Relaxed structures from a DFT study of one K atom on free-standing pristine monolayer 1T-TiS2

They can include metastable forms and reference structures, such as a clean host or a free molecule. Learned potentials proposed many of the starting structures, and made any amorphous part.

A slab (KS32Ti16), relaxed in r2SCAN+rVV10:
49
Lattice="13.645 0 0 -6.8225 11.8169 0 0 0 17" pbc="T T F"
S 0.867 2.467 5.931
S 4.281 2.467 5.943
S 7.669 2.468 5.945
S 11.083 2.47 5.934
S -0.847 5.418 5.943
S 2.565 5.413 5.943
S 5.978 5.404 5.944
S 9.381 5.415 5.948
S -2.553 8.368 5.943
S 0.855 8.371 5.942
S 4.27 8.359 5.931
S 7.683 8.359 5.934
S -4.248 11.327 5.932
S -0.849 11.329 5.946
S 2.554 11.329 5.933
S 5.975 11.323 5.927
Ti -0.847 1.504 7.297
Ti 2.582 1.496 7.326
Ti 9.351 1.497 7.326
Ti -2.56 4.443 7.347
Ti -4.256 7.385 7.349
Ti -0.857 7.389 7.347
Ti 2.555 7.385 7.343
Ti 5.963 7.35 7.332
Ti -5.955 10.325 7.298
Ti -2.55 10.345 7.346
Ti 0.841 10.335 7.346
Ti 4.246 10.336 7.299
Ti 5.971 1.479 7.37
Ti 4.259 4.43 7.362
Ti 7.678 4.438 7.37
Ti 0.856 4.452 7.351
S 0.861 0.505 8.739
S 11.073 0.502 8.738
S 5.967 9.347 8.74
S 4.256 0.496 8.763
S 7.676 0.497 8.763
S -0.856 3.442 8.754
S 2.554 3.449 8.763
S 9.381 3.447 8.765
S 5.964 3.451 8.773
S -2.561 6.406 8.765
S 0.851 6.406 8.763
S 4.26 6.409 8.762
S 7.67 6.407 8.766
S -4.276 9.366 8.755
S -0.855 9.36 8.764
S 2.563 9.363 8.752
K 5.966 11.33 11.073

A slab (KS32Ti16), relaxed in r2SCAN+rVV10:
49
Lattice="13.645 0 0 -6.8225 11.8169 0 0 0 17" pbc="T T F"
S 0.871 2.463 5.904
S 4.28 2.469 5.932
S 7.667 2.469 5.933
S 11.078 2.464 5.905
S -0.848 5.413 5.921
S 2.579 5.415 5.932
S 9.368 5.416 5.932
S 4.274 8.35 5.932
S 7.676 8.35 5.932
S -2.558 8.363 5.926
S 0.86 8.364 5.925
S -4.257 11.318 5.92
S -0.849 11.325 5.926
S 2.562 11.318 5.921
S 5.976 11.305 5.905
S 5.975 5.411 5.951
Ti -0.851 1.476 7.238
Ti 2.581 1.483 7.309
Ti 5.968 1.471 7.346
Ti 9.352 1.48 7.306
Ti 11.066 4.449 7.306
Ti 0.871 4.455 7.31
Ti -4.262 7.388 7.345
Ti -0.856 7.392 7.325
Ti 2.555 7.387 7.345
Ti -2.557 10.339 7.323
Ti 0.845 10.332 7.325
Ti 4.255 10.313 7.31
Ti 7.679 10.309 7.309
Ti 4.269 4.432 7.362
Ti 7.665 4.436 7.363
Ti 5.965 7.373 7.363
S 0.849 0.492 8.719
S 4.255 0.49 8.745
S 7.677 0.492 8.744
S 11.084 0.492 8.718
S -0.856 3.446 8.717
S 2.545 3.44 8.747
S 9.388 3.44 8.745
S -2.559 6.397 8.744
S 0.846 6.397 8.744
S -4.269 9.36 8.745
S -0.856 9.355 8.742
S 2.555 9.36 8.744
S 5.966 9.366 8.747
S 5.965 3.442 8.768
S 4.254 6.404 8.768
S 7.675 6.403 8.768
K 12.787 1.481 11.095

A slab (KS32Ti16), relaxed in r2SCAN+rVV10:
49
Lattice="13.645 0 0 -6.8225 11.8169 0 0 0 17" pbc="T T F"
S 0.81 2.447 5.907
S 4.245 2.447 5.908
S 7.653 2.45 5.933
S 11.043 2.452 5.932
S -0.899 5.398 5.933
S 2.528 5.396 5.924
S 5.954 5.396 5.933
S -2.594 8.332 5.933
S 0.816 8.347 5.926
S 4.235 8.346 5.924
S 7.648 8.332 5.931
S -4.292 11.289 5.905
S -0.882 11.303 5.921
S 2.527 11.307 5.925
S 5.937 11.302 5.92
S 9.35 5.394 5.951
Ti 2.522 1.464 7.244
Ti 5.96 1.465 7.312
Ti 9.341 1.454 7.345
Ti 12.729 1.464 7.305
Ti 0.791 4.437 7.309
Ti 4.245 4.433 7.313
Ti -0.886 7.374 7.345
Ti 2.525 7.372 7.326
Ti 5.93 7.369 7.344
Ti -2.595 10.3 7.307
Ti 0.816 10.317 7.324
Ti 4.216 10.318 7.324
Ti 7.627 10.294 7.307
Ti 7.643 4.419 7.363
Ti 11.037 4.417 7.363
Ti 9.345 7.358 7.363
S 0.812 0.474 8.718
S 4.224 0.473 8.721
S 7.631 0.474 8.746
S 11.052 0.474 8.743
S -0.882 3.424 8.746
S 2.52 3.429 8.721
S 0.816 6.38 8.745
S 4.221 6.383 8.745
S -0.892 9.343 8.744
S 2.519 9.339 8.742
S 5.932 9.343 8.743
S -4.304 9.351 8.746
S 5.922 3.424 8.75
S 9.342 3.424 8.768
S -2.595 6.387 8.768
S 7.63 6.387 8.768
K 2.512 1.45 11.095

A slab (KS32Ti16), relaxed in r2SCAN+rVV10:
49
Lattice="13.645 0 0 -6.8225 11.8169 0 0 0 17" pbc="T T F"
S 0.856 2.461 5.921
S 4.282 2.463 5.932
S 11.072 2.466 5.933
S -0.855 5.411 5.925
S 2.564 5.41 5.923
S 5.979 5.398 5.932
S 9.379 5.398 5.933
S -2.555 8.366 5.918
S 0.854 8.375 5.924
S 4.265 8.366 5.919
S 7.678 8.354 5.905
S -4.249 11.329 5.907
S -0.84 11.334 5.931
S 2.549 11.336 5.932
S 5.959 11.329 5.905
S 7.677 2.459 5.951
Ti 7.669 10.335 7.239
Ti 2.572 1.499 7.31
Ti 12.776 1.502 7.307
Ti -2.56 4.434 7.345
Ti 0.85 4.446 7.326
Ti 4.255 4.429 7.342
Ti -0.853 7.385 7.323
Ti 2.554 7.386 7.321
Ti 5.955 7.355 7.31
Ti 9.389 7.362 7.307
Ti 0.845 10.334 7.344
Ti -2.537 10.353 7.307
Ti 4.233 10.351 7.308
Ti 5.977 1.484 7.363
Ti 9.369 1.482 7.36
Ti 7.672 4.426 7.364
S 0.845 0.497 8.719
S 4.247 0.488 8.747
S 11.09 0.488 8.745
S -0.855 3.446 8.744
S 2.549 3.448 8.745
S -2.565 6.41 8.744
S 0.847 6.404 8.74
S 4.257 6.409 8.743
S 7.669 6.415 8.747
S -4.269 9.357 8.718
S -0.863 9.355 8.744
S 2.558 9.356 8.741
S 5.965 9.357 8.718
S 7.669 0.49 8.768
S 5.957 3.452 8.768
S 9.38 3.452 8.769
K -5.969 10.346 11.095
